Relaxed structures: P63/mmc Ti(0001) on I-42d CuAlS2(101)

8 cells of Ti(0001) on 2 of CuAlS2(101), with [1-100] along [010]; the film is strained by +4.0% and −0.1% in the plane and −1.6% along its normal. The learned potential PET-MAD placed the film on the substrate, for up to three pairs of terminations. DFT then relaxed up to 6 Å on each side of the interface, with the rest of the substrate held and the rest of the film rigid, and the same atoms of each slab alone.

The interface (Al16Cu16S32Ti40), relaxed in r2SCAN+rVV10:
104
Lattice="5.2772 0 0 0 11.7037 0 0 0 43.2" pbc="T T F"
S 1.328 1.626 7.378
S 3.966 7.478 7.378
S 1.307 5.178 8.31
S 3.946 11.03 8.31
Al 2.225 3.203 8.536
Al 4.864 9.055 8.536
Al 0.011 0.973 9.016
Al 2.65 6.825 9.016
S 4.05 2.791 9.719
S 1.412 8.643 9.719
Cu 0.157 4.574 10.178
Cu 2.795 10.426 10.178
S 1.29 0.417 10.832
S 3.929 6.269 10.832
Cu 2.597 2.208 11.382
Cu 5.235 8.059 11.382
S 1.332 4.004 12.059
S 3.97 9.855 12.059
Al 2.639 5.755 12.607
Al 0 11.607 12.607
S 3.993 1.663 13.195
S 1.354 7.515 13.195
Al 0 3.424 13.784
Al 2.639 9.276 13.784
S 3.958 5.169 14.342
S 1.319 11.02 14.342
Cu 2.639 1.093 14.962
Cu 0 6.945 14.962
S 1.284 2.853 15.55
S 3.923 8.705 15.55
Cu 2.639 4.614 16.139
Cu 0 10.466 16.139
S 3.958 0.538 16.759
S 1.319 6.39 16.759
Al 0 2.283 17.317
Al 2.639 8.134 17.317
S 3.993 4.043 17.906
S 1.354 9.895 17.906
Al 0 5.803 18.494
Al 2.639 11.655 18.494
S 1.319 1.696 19.052
S 3.958 7.548 19.052
Cu 2.639 3.472 19.672
Cu 0 9.324 19.672
S 1.303 5.253 20.246
S 3.916 11.079 20.241
Cu 5.248 1.142 20.811
Cu 2.699 6.972 20.913
S 3.98 2.917 21.476
S 1.339 8.746 21.469
Al 0.014 4.689 22.007
Al 2.609 10.546 22.007
S 1.299 0.602 22.586
S 4.013 6.405 22.75
Al 2.625 2.328 23.194
Al 0 8.225 23.218
S 1.486 4.221 23.646
S 4.078 10.089 23.634
Cu 0.599 0.244 24.811
Cu 3.769 5.384 24.958
Cu 2.353 10.047 25.081
S 3.388 1.453 25.15
Cu 0.128 3.309 25.162
S 0.952 7.865 25.253
Ti 4.89 10.29 26.712
Ti 2.25 3.054 26.821
Ti 1.967 5.972 26.771
Ti 2.152 0.088 26.931
Ti 4.555 7.267 26.911
Ti 4.943 1.586 26.995
Ti 4.702 4.53 27.221
Ti 2.15 8.828 27.207
Ti 1.339 4.42 29.135
Ti 1.062 7.242 29.123
Ti 3.899 11.694 29.052
Ti 1.281 1.619 29.158
Ti 3.786 2.917 29.194
Ti 3.649 6.042 29.173
Ti 4.003 8.916 29.157
Ti 1.133 10.413 29.155
Ti 2.182 0.078 31.43
Ti 4.821 1.541 31.43
Ti 2.182 3.004 31.43
Ti 4.821 4.467 31.43
Ti 2.182 5.93 31.43
Ti 4.821 7.393 31.43
Ti 2.182 8.856 31.43
Ti 4.821 10.319 31.43
Ti 3.825 0.076 33.752
Ti 1.186 1.539 33.752
Ti 3.825 3.002 33.752
Ti 1.186 4.465 33.752
Ti 3.825 5.928 33.752
Ti 1.186 7.391 33.752
Ti 3.825 8.854 33.752
Ti 1.186 10.316 33.752
Ti 2.143 0.073 35.895
Ti 4.781 1.536 35.895
Ti 2.143 2.999 35.895
Ti 4.781 4.462 35.895
Ti 2.143 5.925 35.895
Ti 4.781 7.388 35.895
Ti 2.143 8.851 35.895
Ti 4.781 10.314 35.895

The strained slab of P63/mmc Ti(0001) alone (Ti40), relaxed in r2SCAN+rVV10:
40
Lattice="5.2772 0 0 0 11.7037 0 0 0 22.4" pbc="T T F"
Ti 2.208 0.104 6.756
Ti 4.847 1.567 6.759
Ti 2.21 3.029 6.762
Ti 4.848 4.492 6.758
Ti 2.209 5.956 6.761
Ti 4.846 7.419 6.757
Ti 2.209 8.881 6.758
Ti 4.847 10.342 6.763
Ti 3.873 0.104 8.879
Ti 1.235 1.563 8.879
Ti 3.877 3.03 8.881
Ti 1.235 4.491 8.88
Ti 3.876 5.953 8.879
Ti 1.234 7.42 8.88
Ti 3.874 8.878 8.881
Ti 1.239 10.344 8.879
Ti 2.227 0.102 11.202
Ti 4.865 1.565 11.202
Ti 2.227 3.028 11.202
Ti 4.865 4.491 11.202
Ti 2.227 5.954 11.202
Ti 4.865 7.417 11.202
Ti 2.227 8.88 11.202
Ti 4.865 10.343 11.202
Ti 3.87 0.1 13.524
Ti 1.231 1.563 13.524
Ti 3.87 3.026 13.524
Ti 1.231 4.489 13.524
Ti 3.87 5.952 13.524
Ti 1.231 7.415 13.524
Ti 3.87 8.878 13.524
Ti 1.231 10.341 13.524
Ti 2.187 0.097 15.666
Ti 4.826 1.56 15.666
Ti 2.187 3.023 15.666
Ti 4.826 4.486 15.666
Ti 2.187 5.949 15.666
Ti 4.826 7.412 15.666
Ti 2.187 8.875 15.666
Ti 4.826 10.338 15.666

The interface (Al16Cu16S32Ti40), relaxed in r2SCAN+rVV10:
104
Lattice="5.2772 0 0 0 11.7037 0 0 0 43.2" pbc="T T F"
S 3.625 3.98 7.463
S 0.986 9.832 7.463
Cu 5.18 2.683 8.072
Cu 2.542 8.535 8.072
Cu 4.951 5.254 8.701
Cu 2.312 11.106 8.701
S 1.429 1.525 9.002
S 4.068 7.377 9.002
Al 2.724 3.387 9.405
Al 0.085 9.239 9.405
S 1.389 5.112 10.119
S 4.028 10.964 10.119
Al 5.268 1.062 10.7
Al 2.629 6.914 10.7
S 3.947 2.801 11.258
S 1.308 8.653 11.258
Cu 5.276 4.571 11.862
Cu 2.637 10.423 11.862
S 1.284 0.474 12.457
S 3.923 6.326 12.457
Cu 2.639 2.234 13.046
Cu 0 8.086 13.046
S 1.319 4.01 13.665
S 3.958 9.862 13.665
Al 2.639 5.755 14.223
Al 0 11.607 14.223
S 3.993 1.663 14.812
S 1.354 7.515 14.812
Al 0 3.424 15.401
Al 2.639 9.276 15.401
S 3.958 5.169 15.959
S 1.319 11.02 15.959
Cu 2.639 1.093 16.578
Cu 0 6.945 16.578
S 1.284 2.853 17.167
S 3.923 8.705 17.167
Cu 2.639 4.614 17.756
Cu 0 10.466 17.756
S 3.958 0.538 18.376
S 1.319 6.39 18.376
Al 0 2.283 18.933
Al 2.639 8.134 18.933
S 3.993 4.043 19.522
S 1.354 9.895 19.522
Al 0.005 5.809 20.101
Al 2.652 11.653 20.13
S 1.254 1.615 20.725
S 3.953 7.536 20.673
Cu 2.489 3.455 21.166
Cu 5.17 9.388 21.21
S 1.32 5.286 21.859
S 3.894 11.126 21.955
Cu 2.728 6.985 22.535
Cu 0.097 1.037 22.817
S 4.02 2.923 22.794
S 1.3 8.746 22.884
Al 5.189 4.686 23.504
Al 2.547 10.44 23.658
S 3.92 6.329 24.421
S 1.371 0.389 24.694
Al 0.465 8.013 24.846
Al 4.039 2.237 24.915
S 1.057 3.845 25.249
S 3.999 9.765 25.251
Ti 4.949 0.167 26.628
Ti 0.144 6.033 26.65
Ti 2.639 7.63 26.645
Ti 2.235 1.782 26.736
Ti 2.739 4.756 26.661
Ti 2.275 10.51 26.83
Ti 4.991 3.161 27.169
Ti 5.212 8.948 27.211
Ti 3.456 0.282 28.949
Ti 3.685 6.122 28.853
Ti 0.75 1.553 29.058
Ti 3.213 3.144 29.102
Ti 0.889 4.688 29.077
Ti 0.96 7.397 29.077
Ti 3.256 9.018 29.076
Ti 0.736 10.576 29.106
Ti 5.08 0.223 31.314
Ti 2.441 1.686 31.314
Ti 5.08 3.149 31.314
Ti 2.441 4.612 31.314
Ti 5.08 6.075 31.314
Ti 2.441 7.538 31.314
Ti 5.08 9.001 31.314
Ti 2.441 10.464 31.314
Ti 3.437 0.221 33.636
Ti 0.798 1.684 33.636
Ti 3.437 3.147 33.636
Ti 0.798 4.61 33.636
Ti 3.437 6.073 33.636
Ti 0.798 7.536 33.636
Ti 3.437 8.999 33.636
Ti 0.798 10.462 33.636
Ti 5.12 0.218 35.779
Ti 2.481 1.681 35.779
Ti 5.12 3.144 35.779
Ti 2.481 4.607 35.779
Ti 5.12 6.07 35.779
Ti 2.481 7.533 35.779
Ti 5.12 8.996 35.779
Ti 2.481 10.459 35.779
